Relaxed surfaces of Hf3S2H2 (I41/acd)

Miller indices refer to the conventional cell with roughly a = 5.0 Å, c = 29.7 Å. A slab's termination, or an adsorbate's site, needn't be the most stable one. Unless it was free, the lattice is the bulk crystal's, which may come from another functional.

A (001) slab (8 H, 12 Hf and 8 S atoms), relaxed in r2SCAN:
28
Lattice="5.0784 0 0 0 5.0784 0 0 0 27.5985" pbc="T T F"
S 0 1.27 7.445
S 2.539 3.809 7.445
Hf 2.539 1.27 8.312
Hf 0 3.809 8.312
Hf 0 1.27 10.126
Hf 2.539 3.809 10.126
H 1.894 0.625 10.151
H 3.185 1.915 10.151
H 0.646 3.164 10.151
H 4.433 4.454 10.151
Hf 2.539 1.27 12.043
Hf 0 3.809 12.043
S 0 1.27 12.753
S 2.539 3.809 12.753
S 2.539 1.27 14.845
S 0 3.809 14.845
Hf 0 1.27 15.556
Hf 2.539 3.809 15.556
H 4.433 0.625 17.448
H 0.646 1.915 17.448
H 3.185 3.164 17.448
H 1.894 4.454 17.448
Hf 2.539 1.27 17.473
Hf 0 3.809 17.473
Hf 0 1.27 19.287
Hf 2.539 3.809 19.287
S 2.539 1.27 20.154
S 0 3.809 20.154

A (101) slab (24 H, 36 Hf and 24 S atoms), relaxed in r2SCAN with the first 36 atoms held:
84
Lattice="5.0784 0 0 -2.5392 14.9078 0 0 0 30.0085" pbc="T T F"
Hf 1.27 2.754 11.877
Hf 3.809 4.638 12.202
S 1.27 5.342 12.324
H 4.446 2.645 12.504
H 1.906 10.1 12.5
S 3.809 7.403 12.68
Hf 1.27 8.107 12.802
Hf -1.27 9.991 13.128
Hf 1.27 11.876 13.453
S -1.27 12.58 13.575
H 1.906 2.43 13.751
H 0.633 9.883 13.755
S 1.27 14.641 13.931
Hf 1.27 0.437 14.053
Hf 3.809 2.321 14.379
Hf 1.27 4.206 14.704
S 3.809 4.91 14.826
H 0.633 2.213 15.006
H 3.172 9.667 15.002
S 1.27 6.971 15.182
Hf -1.27 7.674 15.304
Hf 1.27 9.559 15.63
Hf -1.27 11.444 15.956
S 1.27 12.147 16.077
H 3.172 1.997 16.253
H -0.633 9.451 16.257
S -1.27 14.208 16.433
Hf 3.809 0.004 16.555
Hf 1.27 1.889 16.881
Hf 3.809 3.773 17.207
S 1.27 4.477 17.328
H 4.446 1.78 17.508
H 1.906 9.235 17.504
S 3.809 6.538 17.684
Hf 1.27 7.242 17.806
Hf -1.27 9.126 18.132
H 0.323 11.106 7.513
S 3.577 8.538 7.552
Hf 1.043 9.251 8.014
H -0.029 4.071 8.154
H 2.222 3.766 8.296
S -1.422 13.42 8.363
Hf -1.47 10.867 8.546
Hf 1.101 12.656 8.659
S 3.73 0.632 8.812
Hf 1.211 1.042 9.264
Hf 3.736 3.132 9.418
Hf 1.131 4.777 9.596
H 0.597 2.842 9.852
S 3.686 5.676 9.864
S 1.203 7.731 10.078
Hf -1.312 8.273 10.221
H 3.082 10.061 10.225
Hf 1.142 10.418 10.686
Hf -1.377 12.605 10.954
S 1.184 13.067 11.141
H 3.196 2.853 11.274
S 1.235 0.178 11.534
Hf 3.769 0.802 11.534
H -0.623 10.915 11.48
H 1.916 0.965 18.528
Hf 1.23 11.079 18.475
S -1.305 11.702 18.475
H 0.656 9.027 18.734
S 1.184 13.721 18.868
Hf -1.377 14.183 19.055
Hf 3.681 1.462 19.323
H 0.542 1.819 19.784
Hf 1.227 3.607 19.787
S 3.742 4.149 19.931
S 1.147 6.204 20.144
H 3.137 9.038 20.157
Hf 3.67 7.104 20.412
Hf 1.197 8.749 20.591
Hf -1.328 10.839 20.745
S 1.191 11.248 21.196
Hf 1.101 14.132 21.349
Hf 1.07 1.013 21.462
S -1.422 13.368 21.645
H -0.318 8.114 21.713
H 2.51 7.809 21.854
Hf 3.583 2.629 21.994
H 2.862 0.775 22.495
S 1.037 3.342 22.456

A (101) slab (32 H, 48 Hf and 32 S atoms), relaxed in r2SCAN with the first 36 atoms held:
112
Lattice="5.0784 0 0 -2.5392 14.9078 0 0 0 35.0126" pbc="T T F"
Hf 3.809 2.321 14.379
Hf 1.27 4.206 14.704
S 3.809 4.91 14.826
H 0.633 2.213 15.006
H 3.172 9.667 15.002
S 1.27 6.971 15.182
Hf -1.27 7.674 15.304
Hf 1.27 9.559 15.63
Hf -1.27 11.444 15.956
S 1.27 12.147 16.077
H 3.172 1.997 16.253
H -0.633 9.451 16.257
S -1.27 14.208 16.433
Hf 3.809 0.004 16.555
Hf 1.27 1.889 16.881
Hf 3.809 3.773 17.207
S 1.27 4.477 17.328
H 4.446 1.78 17.508
H 1.906 9.235 17.504
S 3.809 6.538 17.684
Hf 1.27 7.242 17.806
Hf -1.27 9.126 18.132
Hf 1.27 11.011 18.458
S -1.27 11.715 18.579
H 1.906 1.565 18.755
H 0.633 9.018 18.759
S 1.27 13.776 18.935
Hf -1.27 14.48 19.057
Hf 3.809 1.456 19.383
Hf 1.27 3.341 19.709
S 3.809 4.045 19.83
H 0.633 1.348 20.01
H 3.172 8.802 20.006
S 1.27 6.106 20.187
Hf 3.809 6.809 20.308
Hf 1.27 8.694 20.634
S 3.596 8.51 7.597
H 0.315 11.063 7.566
Hf 1.06 9.223 8.048
H -0.067 4.04 8.096
H 2.235 3.799 8.213
S -1.432 13.355 8.396
Hf -1.465 10.823 8.627
Hf 1.094 12.605 8.702
S 3.707 0.585 8.808
Hf 1.185 0.958 9.263
Hf 3.703 3.094 9.361
Hf 1.11 4.752 9.524
H 0.572 2.796 9.74
S 3.68 5.63 9.851
S 1.186 7.645 10.051
Hf -1.331 8.233 10.287
H 3.119 10.043 10.334
Hf 1.151 10.357 10.732
Hf -1.413 12.6 10.993
H 3.173 2.857 11.237
S 1.143 13.096 11.17
Hf 3.743 0.797 11.544
S 1.204 0.159 11.567
H -0.498 11.019 11.618
Hf 1.23 2.731 11.749
H 2.478 11.076 12.095
Hf 3.81 4.6 12.189
S 1.263 5.286 12.303
H 4.426 2.59 12.505
S 3.785 7.295 12.718
Hf 1.247 7.992 12.713
Hf -1.258 9.954 13.104
Hf 1.267 11.922 13.509
H 0.772 9.851 13.555
H 1.888 2.515 13.66
S -1.26 12.657 13.678
S 1.278 14.655 13.966
Hf 1.287 0.483 14.086
Hf -1.252 10.532 20.927
S 1.278 11.268 21.047
S -1.26 13.266 21.334
H -0.651 8.501 21.353
H 3.311 1.165 21.458
Hf 1.267 14.001 21.503
Hf 1.281 1.062 21.909
Hf 3.787 3.023 22.3
S 1.246 3.721 22.294
H 1.887 8.426 22.508
S 3.802 5.729 22.71
Hf 1.271 6.416 22.824
H 2.478 14.847 22.918
Hf -1.309 8.285 23.263
S -1.335 10.857 23.445
H -0.498 14.905 23.394
Hf 1.204 10.218 23.469
H 0.633 8.158 23.776
S 1.143 12.827 23.843
Hf -1.413 13.323 24.02
Hf 3.69 0.658 24.281
H 0.58 0.972 24.678
Hf 1.208 2.782 24.725
S 3.725 3.37 24.962
S 1.14 5.385 25.162
H 3.111 8.219 25.272
Hf 3.649 6.263 25.489
Hf 1.163 7.922 25.652
Hf -1.354 10.058 25.749
S 1.168 10.43 26.204
Hf 1.094 13.318 26.311
Hf 1.074 0.192 26.386
S -1.432 12.568 26.617
H -0.304 7.217 26.799
H 2.472 6.975 26.916
Hf 3.599 1.792 26.965
S 1.057 2.505 27.415
H 0.315 14.86 27.446

A (101) slab (24 H, 36 Hf and 24 S atoms), relaxed in r2SCAN with the first 35 atoms held:
84
Lattice="5.0784 0 0 -2.5392 14.9078 0 0 0 29.8365" pbc="T T F"
Hf 1.27 2.754 11.881
Hf 3.809 4.638 12.206
S 1.27 5.342 12.328
H 4.446 2.645 12.508
H 1.906 10.1 12.504
S 3.809 7.403 12.684
Hf 1.27 8.107 12.806
Hf -1.27 9.991 13.132
Hf 1.27 11.876 13.457
S -1.27 12.58 13.579
H 1.906 2.43 13.755
H 0.633 9.883 13.759
S 1.27 14.641 13.935
Hf 1.27 0.437 14.057
Hf 3.809 2.321 14.383
Hf 1.27 4.206 14.709
S 3.809 4.91 14.83
H 0.633 2.213 15.01
H 3.172 9.667 15.006
S 1.27 6.971 15.186
Hf -1.27 7.674 15.308
Hf 1.27 9.559 15.634
Hf -1.27 11.444 15.96
S 1.27 12.147 16.081
H 3.172 1.997 16.257
H -0.633 9.451 16.261
S -1.27 14.208 16.437
Hf 3.809 0.004 16.559
Hf 1.27 1.889 16.885
Hf 3.809 3.773 17.211
S 1.27 4.477 17.332
H 4.446 1.78 17.512
H 1.906 9.235 17.508
S 3.809 6.538 17.689
Hf 1.27 7.242 17.81
H 1.8 11.123 7.383
S 3.586 8.511 7.552
Hf 1.007 9.176 8.024
H -0.025 4.09 8.144
S -1.38 13.44 8.369
H 1.989 3.174 8.485
Hf -1.584 10.875 8.497
H 0.341 10.871 8.709
Hf 1.115 12.721 8.674
S 3.783 0.606 8.793
Hf 1.264 1.165 9.221
Hf 3.761 3.089 9.416
Hf 1.114 4.769 9.629
S 3.637 5.623 9.822
H 0.571 2.884 9.941
S 1.198 7.695 10.083
Hf -1.305 8.25 10.227
H 3.097 10.054 10.198
Hf 1.15 10.417 10.672
Hf -1.369 12.575 10.964
S 1.19 13.074 11.155
H 3.19 2.932 11.28
S 1.232 0.184 11.499
Hf 3.768 0.812 11.516
H -0.636 10.874 11.46
Hf -1.303 9.154 18.141
Hf 1.223 11.122 18.506
S -1.323 11.697 18.532
H 1.879 1.001 18.569
H 0.646 9.105 18.667
S 1.158 13.75 18.872
Hf -1.404 14.208 19.046
Hf 3.666 1.492 19.325
H 0.518 1.927 19.778
Hf 1.204 3.711 19.846
S 3.727 4.197 19.93
H 2.967 8.919 20.114
Hf 3.675 7.027 20.192
S 1.183 6.341 20.383
Hf 1.027 8.855 20.51
Hf -1.428 10.693 20.814
S 1.124 11.293 21.249
Hf 1.051 14.156 21.347
Hf 1.021 1.053 21.437
H -0.727 8.732 21.525
S -1.474 13.386 21.627
Hf 3.537 2.662 21.992
H 2.808 0.798 22.475
S 0.994 3.359 22.491

A (101) slab (32 H, 48 Hf and 32 S atoms), relaxed in r2SCAN with the first 35 atoms held:
112
Lattice="5.0784 0 0 -2.5392 14.9078 0 0 0 34.8406" pbc="T T F"
Hf 3.809 2.321 14.383
Hf 1.27 4.206 14.709
S 3.809 4.91 14.83
H 0.633 2.213 15.01
H 3.172 9.667 15.006
S 1.27 6.971 15.186
Hf -1.27 7.674 15.308
Hf 1.27 9.559 15.634
Hf -1.27 11.444 15.96
S 1.27 12.147 16.081
H 3.172 1.997 16.257
H -0.633 9.451 16.261
S -1.27 14.208 16.437
Hf 3.809 0.004 16.559
Hf 1.27 1.889 16.885
Hf 3.809 3.773 17.211
S 1.27 4.477 17.332
H 4.446 1.78 17.512
H 1.906 9.235 17.508
S 3.809 6.538 17.689
Hf 1.27 7.242 17.81
Hf -1.27 9.126 18.136
Hf 1.27 11.011 18.462
S -1.27 11.715 18.583
H 1.906 1.565 18.759
H 0.633 9.018 18.763
S 1.27 13.776 18.94
Hf -1.27 14.48 19.061
Hf 3.809 1.456 19.387
Hf 1.27 3.341 19.713
S 3.809 4.045 19.834
H 0.633 1.348 20.015
H 3.172 8.802 20.01
S 1.27 6.106 20.191
Hf 3.809 6.809 20.312
H 1.911 10.982 7.37
S 3.539 8.44 7.639
H 0.049 11.061 7.591
Hf 0.946 9.267 8.007
H -0.133 4.053 8.109
H 2.172 3.792 8.219
S -1.545 13.381 8.397
Hf -1.627 10.819 8.618
Hf 0.965 12.646 8.703
S 3.619 0.589 8.802
Hf 1.102 0.981 9.281
Hf 3.641 3.096 9.372
Hf 1.055 4.753 9.533
H 0.502 2.812 9.756
S 3.632 5.624 9.876
S 1.144 7.65 10.014
Hf -1.36 8.226 10.282
H 3.063 10.033 10.331
Hf 1.118 10.36 10.73
Hf -1.446 12.599 10.978
S 1.106 13.079 11.169
H 3.135 2.919 11.26
Hf 3.688 0.783 11.533
S 1.154 0.156 11.582
H -0.563 10.993 11.569
Hf 1.197 2.729 11.765
H 2.457 11.056 12.1
Hf 3.805 4.605 12.211
S 1.251 5.29 12.304
H 4.395 2.527 12.492
S 3.761 7.309 12.721
Hf 1.224 7.983 12.713
Hf -1.242 9.964 13.107
Hf 1.28 11.923 13.517
H 0.787 9.861 13.553
H 1.889 2.517 13.664
S -1.247 12.647 13.678
S 1.278 14.654 13.971
Hf 1.286 0.48 14.094
Hf 1.263 8.69 20.666
Hf -1.31 10.553 20.972
S 1.222 11.3 21.04
H -0.62 8.592 21.315
H 3.246 1.103 21.419
S -1.3 13.327 21.379
Hf 1.242 14.007 21.516
Hf 1.239 1.053 21.914
Hf 3.685 3.026 22.275
H 1.894 7.866 22.33
S 1.155 3.682 22.353
S 3.698 5.692 22.688
Hf 1.132 6.223 22.913
H 4.718 1.588 22.987
Hf -1.413 8.328 23.136
Hf 1.208 10.464 23.5
S -1.351 10.902 23.523
H 1.772 0.24 23.635
H 0.556 8.631 23.575
S 1.071 13.003 23.871
Hf -1.495 13.421 24.01
Hf 3.603 0.687 24.306
H 0.405 1.211 24.911
Hf 1.176 2.965 24.898
S 3.677 3.442 24.997
H 2.876 8.135 25.118
Hf 3.596 6.247 25.208
Hf 0.937 8.078 25.375
S 1.094 5.547 25.512
Hf -1.534 9.91 25.786
S 1.033 10.472 26.254
Hf 0.971 13.35 26.343
Hf 0.946 0.235 26.445
H -0.785 7.927 26.463
S -1.553 12.575 26.598
Hf 3.452 1.828 27.006
S 0.921 2.527 27.526
H 0.191 14.874 27.489

A (103) slab (40 H, 60 Hf and 40 S atoms), relaxed in r2SCAN:
140
Lattice="5.0784 0 0 -2.5392 16.5476 0 0 0 41.087" pbc="T T F"
H 2.684 0.783 7.403
S -1.368 14.964 7.57
H 4.659 1.173 8.096
Hf 1.25 15.839 8.059
Hf 1.358 0.679 8.889
S 1.128 13.726 9.714
Hf 3.911 2.324 9.811
S 1.333 3.067 9.821
Hf -1.407 14.503 10.104
H -0.718 16.364 10.523
S 3.813 4.98 10.758
Hf 1.218 16.084 10.991
Hf 1.24 5.343 11.401
H 1.969 7.369 11.441
H -1.982 15.746 11.676
S -1.452 12.54 11.793
Hf 1.171 1.26 11.879
S 3.708 1.78 12.232
Hf 1.096 13.302 12.322
Hf 3.682 6.878 12.475
H 0.543 6.768 12.635
H 0.453 15.207 12.65
S -1.304 9.36 13.045
S 1.215 3.58 13.145
Hf 1.22 8.622 13.07
Hf -1.401 14.802 13.339
Hf 3.775 4.08 13.395
H 1.769 14.632 13.847
S 1.209 11.239 13.934
H -0.156 13.411 14.046
Hf 3.65 -0.001 14.117
H 3.358 5.954 14.296
S 1.124 0.659 14.424
Hf 1.271 5.93 14.436
Hf -1.362 11.824 14.392
Hf 3.791 7.896 15.321
H -1.803 13.949 15.318
S 3.686 2.48 15.407
S 1.272 8.49 15.581
Hf 1.267 13.705 15.553
Hf 1.141 3.101 15.663
H -0.128 6.332 15.866
H 1.718 4.951 16.243
S -1.269 10.285 16.407
Hf -1.253 15.58 16.443
Hf 3.717 4.918 16.509
Hf 1.246 10.905 16.652
S 1.272 16.161 16.68
H 0.781 12.885 17.427
Hf 1.306 6.797 17.516
Hf -1.234 12.742 17.557
S 1.268 1.475 17.692
S 3.762 7.504 17.912
Hf 3.808 2.157 17.974
H 0.07 5.256 17.957
H 3.14 4.038 18.174
H 2.387 11.483 18.247
Hf 1.339 14.495 18.632
Hf 1.261 3.876 18.825
S 1.204 9.212 18.812
Hf -1.305 9.994 19.014
S -1.221 15.098 18.969
H -0.63 12.026 19.319
H 4.444 3.608 19.455
Hf 3.827 5.581 19.67
S 3.838 0.412 19.886
Hf 1.255 11.642 19.92
S 1.299 6.223 20.126
Hf 1.299 1.082 20.285
H 3.151 11.303 20.516
H 1.927 3.09 20.571
Hf -1.299 13.311 20.802
S 3.779 8.169 20.961
Hf 3.824 2.751 21.167
S 1.241 13.981 21.201
Hf 1.251 8.812 21.417
H 0.634 10.784 21.632
H 0.63 2.367 21.768
Hf 1.305 4.399 22.073
S -1.318 15.842 22.118
S 3.875 5.181 22.275
Hf -1.261 10.517 22.262
Hf 1.2 16.446 22.455
H 2.692 2.91 22.84
H 1.939 10.355 22.913
H -0.07 9.136 23.13
Hf 1.27 12.235 23.113
S 1.317 6.888 23.175
S -1.268 12.917 23.395
Hf 1.234 1.651 23.53
Hf 3.772 7.596 23.571
H 4.297 1.507 23.66
Hf 3.832 3.487 24.435
S 1.267 14.779 24.407
Hf 1.362 9.475 24.578
Hf -1.287 15.36 24.644
S 1.269 4.108 24.68
H 3.361 9.441 24.844
H 0.128 8.06 25.221
Hf -1.141 11.291 25.424
Hf 3.811 0.688 25.534
S 3.806 5.903 25.506
S 1.392 11.912 25.68
H 1.803 0.444 25.769
Hf 1.287 6.497 25.766
Hf 1.362 2.568 26.695
Hf -1.271 8.462 26.651
S -1.124 13.734 26.663
H 1.721 8.438 26.791
H 0.156 0.981 27.041
Hf 1.429 14.394 26.97
S 3.87 3.153 27.153
H 0.77 16.308 27.24
Hf 1.304 10.313 27.692
Hf -1.138 16.138 27.748
S -1.215 10.812 27.942
S 1.304 5.033 28.042
Hf 3.859 5.771 28.017
H 2.087 15.734 28.437
H -0.543 7.625 28.451
Hf 1.396 7.514 28.612
Hf 3.982 1.091 28.765
S 1.371 12.613 28.855
Hf -1.171 13.133 29.208
S 1.452 1.853 29.294
H -0.557 15.194 29.411
H 3.109 7.024 29.646
Hf -1.24 9.05 29.686
Hf 1.322 14.856 30.096
S 1.265 9.412 30.329
H -1.821 14.577 30.564
Hf -1.132 16.437 30.983
S -1.333 11.325 31.266
Hf 1.168 12.069 31.276
S 3.95 0.667 31.373
Hf -1.358 13.714 32.198
H 0.42 13.219 32.991
Hf 1.289 15.102 33.028
S -1.171 15.977 33.517
H 2.394 13.61 33.684

A (100) slab (40 H, 60 Hf and 40 S atoms), relaxed in r2SCAN:
140
Lattice="5.0784 0 0 0 29.3799 0 0 0 26.4305" pbc="T T F"
H 2.968 4.257 7.082
H 2.11 10.433 7.082
H 4.649 18.947 7.082
H 0.429 25.123 7.082
H 4.89 3.551 7.531
H 0.189 11.139 7.531
H 2.728 18.241 7.531
H 2.351 25.829 7.531
S 1.677 1.12 7.937
S 3.402 13.57 7.937
S 0.863 15.81 7.937
S 4.216 28.26 7.937
S 1.305 6.303 7.97
S 3.773 8.387 7.97
S 1.234 20.993 7.97
S 3.844 23.077 7.97
Hf 3.951 5.503 8.244
Hf 1.127 9.187 8.244
Hf 3.666 20.193 8.244
Hf 1.412 23.877 8.244
Hf 4.244 1.721 8.339
Hf 0.835 12.969 8.339
Hf 3.374 16.411 8.339
Hf 1.704 27.659 8.339
Hf 1.585 3.689 8.419
Hf 3.493 11.001 8.419
Hf 0.954 18.379 8.419
Hf 4.124 25.691 8.419
H 2.029 3.239 10.219
H 3.05 11.451 10.219
H 0.51 17.929 10.219
H 4.568 26.141 10.219
Hf 1.333 1.48 10.574
Hf 1.339 5.784 10.574
Hf 3.739 8.906 10.574
Hf 3.745 13.21 10.574
Hf 1.206 16.17 10.574
Hf 1.2 20.474 10.574
Hf 3.878 23.596 10.574
Hf 3.872 27.9 10.574
S 3.891 1.092 10.732
Hf 3.928 3.68 10.665
S 3.853 6.299 10.695
S 1.225 8.391 10.695
Hf 1.151 11.01 10.665
S 1.187 13.598 10.732
S 3.726 15.782 10.732
Hf 3.69 18.37 10.665
S 3.765 20.989 10.695
S 1.314 23.081 10.695
Hf 1.389 25.7 10.665
S 1.352 28.288 10.732
H 0.675 4.176 11.389
H 4.403 10.514 11.389
H 1.864 18.866 11.389
H 3.214 25.204 11.389
H 3.139 3.683 12.527
H 1.939 11.007 12.527
H 4.478 18.373 12.527
H 0.6 25.697 12.527
S 1.27 1.05 13.215
Hf 3.809 1.821 13.215
Hf 1.27 3.703 13.215
Hf 3.809 5.607 13.215
S 1.27 6.326 13.215
S 3.809 8.364 13.215
Hf 1.27 9.083 13.215
Hf 3.809 10.987 13.215
Hf 1.27 12.869 13.215
S 3.809 13.64 13.215
S 1.27 15.74 13.215
Hf 3.809 16.511 13.215
Hf 1.27 18.393 13.215
Hf 3.809 20.297 13.215
S 1.27 21.016 13.215
S 3.809 23.054 13.215
Hf 1.27 23.773 13.215
Hf 3.809 25.677 13.215
Hf 1.27 27.559 13.215
S 3.809 28.33 13.215
H 4.478 3.683 13.904
H 0.6 11.007 13.904
H 3.139 18.373 13.904
H 1.939 25.697 13.904
H 1.864 4.176 15.041
H 3.214 10.514 15.041
H 0.675 18.866 15.041
H 4.403 25.204 15.041
S 3.726 1.092 15.699
S 3.765 6.299 15.736
S 1.314 8.391 15.736
S 1.352 13.598 15.699
S 3.891 15.782 15.699
S 3.853 20.989 15.736
S 1.225 23.081 15.736
S 1.187 28.288 15.699
Hf 3.69 3.68 15.765
Hf 1.389 11.01 15.765
Hf 3.928 18.37 15.765
Hf 1.151 25.7 15.765
Hf 1.206 1.48 15.856
Hf 1.2 5.784 15.857
Hf 3.878 8.906 15.857
Hf 3.872 13.21 15.856
Hf 1.333 16.17 15.856
Hf 1.339 20.474 15.857
Hf 3.739 23.596 15.857
Hf 3.745 27.9 15.856
H 0.51 3.239 16.212
H 4.568 11.451 16.212
H 2.029 17.929 16.212
H 3.05 26.141 16.212
Hf 0.954 3.689 18.012
Hf 4.124 11.001 18.012
Hf 1.585 18.379 18.012
Hf 3.493 25.691 18.012
Hf 3.374 1.721 18.091
Hf 1.704 12.969 18.091
Hf 4.244 16.411 18.091
Hf 0.835 27.659 18.091
Hf 3.666 5.503 18.186
Hf 1.412 9.187 18.186
Hf 3.951 20.193 18.186
Hf 1.127 23.877 18.186
S 0.863 1.12 18.493
S 1.234 6.303 18.46
S 3.844 8.387 18.46
S 4.216 13.57 18.493
S 1.677 15.81 18.493
S 1.305 20.993 18.46
S 3.773 23.077 18.46
S 3.402 28.26 18.493
H 2.728 3.551 18.9
H 2.351 11.139 18.9
H 4.89 18.241 18.9
H 0.189 25.829 18.9
H 4.649 4.257 19.349
H 0.429 10.433 19.349
H 2.968 18.947 19.349
H 2.11 25.123 19.349

A (105) slab (24 H, 36 Hf and 24 S atoms), relaxed in r2SCAN:
84
Lattice="5.0784 0 0 -2.5392 19.416 0 0 0 29.0014" pbc="T T F"
S -1.325 17.046 7.638
H 0.197 19.39 7.835
S 3.882 6.816 8.341
Hf 1.318 17.837 8.269
H 4.707 0.272 8.587
Hf 1.292 7.395 9.126
H 2.344 9.047 9.273
Hf -1.131 19.083 9.279
S 1.213 15.558 9.576
H 0.362 9.114 9.658
S 1.38 5 10.036
Hf -1.312 16.277 10.101
Hf 3.955 1.08 10.502
Hf 3.922 5.435 10.533
Hf 3.766 8.366 10.483
S 1.383 1.727 10.691
H -0.64 18.057 10.825
Hf 1.299 17.657 11.25
S -1.313 14.109 11.387
Hf 1.241 9.862 11.558
S -1.341 10.633 11.701
H 3.4 6.78 11.893
H -1.889 17.195 11.913
S 3.856 3.338 12.011
H -0.085 8.332 12.012
Hf 1.331 6.852 12.076
Hf 1.222 14.703 12.093
Hf 1.305 3.834 12.374
Hf -1.299 19.149 12.452
H 0.578 16.559 12.771
S 3.774 0.24 12.91
S 1.244 12.278 12.898
Hf -1.282 15.966 13.391
Hf 3.737 8.662 13.587
Hf -1.253 12.875 13.605
Hf 3.73 5.458 13.695
H -0.027 6.995 13.724
H 1.647 5.304 13.758
H 1.881 15.729 13.828
S 1.251 9.261 13.982
S 1.231 1.902 14.114
Hf 3.772 2.497 14.523
Hf 1.232 17.563 14.478
S -1.308 18.158 14.887
S -1.288 10.799 15.019
H 4.42 4.331 15.174
H -0.892 14.756 15.244
H 2.512 13.065 15.278
Hf 1.191 14.601 15.307
Hf 1.286 7.185 15.396
Hf 1.197 11.398 15.414
Hf 1.257 4.094 15.611
S 3.774 0.404 16.091
S 3.783 7.782 16.104
H 3.117 3.501 16.231
Hf 1.24 0.911 16.549
Hf -1.235 16.226 16.628
Hf 3.761 5.357 16.908
Hf -1.208 13.208 16.925
H 2.454 11.728 16.989
S 1.317 16.722 16.99
H 0.651 2.865 17.088
H 0.861 13.28 17.108
S 1.198 9.426 17.3
Hf -1.298 10.198 17.444
S 1.226 5.951 17.615
Hf 3.838 2.403 17.752
H 1.899 2.003 18.177
S -1.156 18.333 18.311
Hf 1.226 11.694 18.518
Hf 1.383 14.625 18.468
Hf 1.416 18.98 18.499
Hf 1.227 3.783 18.901
S -1.16 15.06 18.966
H 2.901 10.946 19.343
S 3.752 4.502 19.426
Hf 1.408 0.977 19.723
H -0.196 11.013 19.728
Hf -1.247 12.665 19.875
H 4.707 0.372 20.414
Hf 3.857 2.222 20.733
S 1.343 13.244 20.661
H 2.737 0.67 21.167
S 1.215 3.014 21.364

A (105) slab (40 H, 60 Hf and 40 S atoms), relaxed in r2SCAN:
140
Lattice="5.0784 0 0 -2.5392 19.416 0 0 0 36.6859" pbc="T T F"
S -1.29 17.01 7.518
H 0.231 19.356 7.753
Hf 1.347 17.791 8.159
S 3.92 6.766 8.366
H 4.749 0.215 8.52
Hf 1.315 7.377 9.152
H 2.403 9.006 9.237
Hf -1.087 19.007 9.199
S 1.221 15.466 9.398
H 0.384 9.097 9.678
Hf -1.303 16.156 9.947
S 1.403 4.955 10.038
Hf 4.004 0.989 10.437
Hf 3.787 8.337 10.499
S 1.426 1.649 10.641
Hf 3.941 5.393 10.56
H -0.611 17.919 10.695
Hf 1.329 17.545 11.122
S -1.324 13.951 11.256
Hf 1.26 9.766 11.617
S -1.341 10.598 11.736
H -1.873 17.128 11.755
H 3.438 6.749 11.907
Hf 1.211 14.575 11.889
S 3.895 3.253 11.963
Hf 1.361 6.779 12.078
H -0.056 8.282 12.056
Hf 1.343 3.746 12.371
Hf -1.255 19.04 12.35
H 0.588 16.404 12.597
S 3.82 0.125 12.825
S 1.248 12.277 13.118
Hf -1.275 15.848 13.178
Hf -1.276 12.685 13.538
Hf 3.72 8.652 13.603
H 1.901 15.536 13.566
Hf 3.754 5.384 13.739
H 0.019 6.923 13.676
H 1.651 5.225 13.839
S 1.275 1.769 14.076
S 1.229 9.271 14.084
Hf 1.275 17.418 14.302
Hf 3.811 2.388 14.458
S -1.273 17.992 14.749
H -0.637 15.091 14.9
Hf 1.224 14.333 14.993
H 3.1 13.569 15.112
H 4.45 4.209 15.181
Hf 1.299 7.032 15.322
S -1.342 10.747 15.272
Hf 1.288 3.926 15.629
Hf 1.171 11.322 15.693
S 3.798 7.603 15.945
S 3.794 0.242 16.052
H 3.156 3.413 16.243
Hf -1.389 15.945 16.423
Hf 1.245 0.828 16.509
H 0.535 13.274 16.523
S 1.178 16.44 16.721
Hf -1.359 12.818 16.883
Hf 3.794 5.249 16.963
H 0.633 2.717 17.15
S 1.242 9.163 17.277
H 1.829 12.365 17.435
S 1.252 5.798 17.563
Hf 3.794 2.225 17.739
Hf 3.791 9.783 17.698
S -1.31 18.108 17.995
Hf 1.231 14.243 18.184
H 1.881 1.76 18.262
H -0.658 11.659 18.424
Hf 1.231 18.591 18.501
S -1.31 14.727 18.691
Hf 1.255 11.193 18.947
Hf 1.252 3.635 18.988
S 3.791 7.621 19.123
H 4.368 1.054 19.251
S 3.782 4.255 19.409
H 3.172 10.701 19.536
Hf 1.255 8.169 19.723
Hf 1.18 0.6 19.803
S 1.178 16.395 19.965
H 3.075 0.145 20.163
Hf -1.294 12.591 20.177
Hf -1.389 16.89 20.263
H 0.617 10.005 20.442
S 1.255 13.176 20.634
S 1.259 5.816 20.741
Hf 3.71 2.096 20.993
Hf 3.827 9.492 21.057
S 1.198 2.672 21.414
Hf 3.838 6.387 21.363
H 1.911 9.209 21.505
H -1.978 19.265 21.574
Hf 1.224 18.501 21.693
H -0.637 17.743 21.786
S -1.273 14.842 21.937
Hf 1.271 11.031 22.227
Hf 1.275 15.417 22.384
S 3.768 4.147 22.602
S -1.264 11.65 22.61
H -0.888 8.193 22.847
Hf 1.215 8.035 22.947
H 2.558 6.495 23.01
Hf 1.263 0.733 23.148
Hf 1.18 4.767 23.083
H 1.901 17.298 23.12
Hf -1.275 16.986 23.508
S 3.787 1.141 23.568
S 1.281 13.293 23.861
H 0.588 16.43 24.089
Hf -1.196 9.672 24.315
Hf -1.255 13.794 24.335
H 2.483 5.137 24.63
Hf 3.9 6.64 24.608
S 1.356 10.165 24.723
H 0.899 6.67 24.779
Hf 1.211 18.259 24.797
S 1.198 2.82 24.949
H -1.873 15.707 24.931
Hf 3.799 3.652 25.069
S -1.324 18.884 25.43
Hf 1.329 15.29 25.564
S -1.113 11.769 26.045
H -0.611 14.915 25.991
Hf 1.402 8.026 26.126
Hf 1.248 5.082 26.187
Hf 1.465 12.429 26.249
S 3.942 8.463 26.648
Hf -1.303 16.678 26.739
H 2.923 4.321 27.008
S 1.221 17.369 27.287
H -0.137 4.413 27.449
Hf 3.854 6.041 27.534
Hf -1.087 13.827 27.487
H 2.21 13.203 28.166
S 1.381 6.652 28.32
Hf 1.347 15.043 28.526
H 0.231 13.478 28.933
S -1.29 15.825 29.168
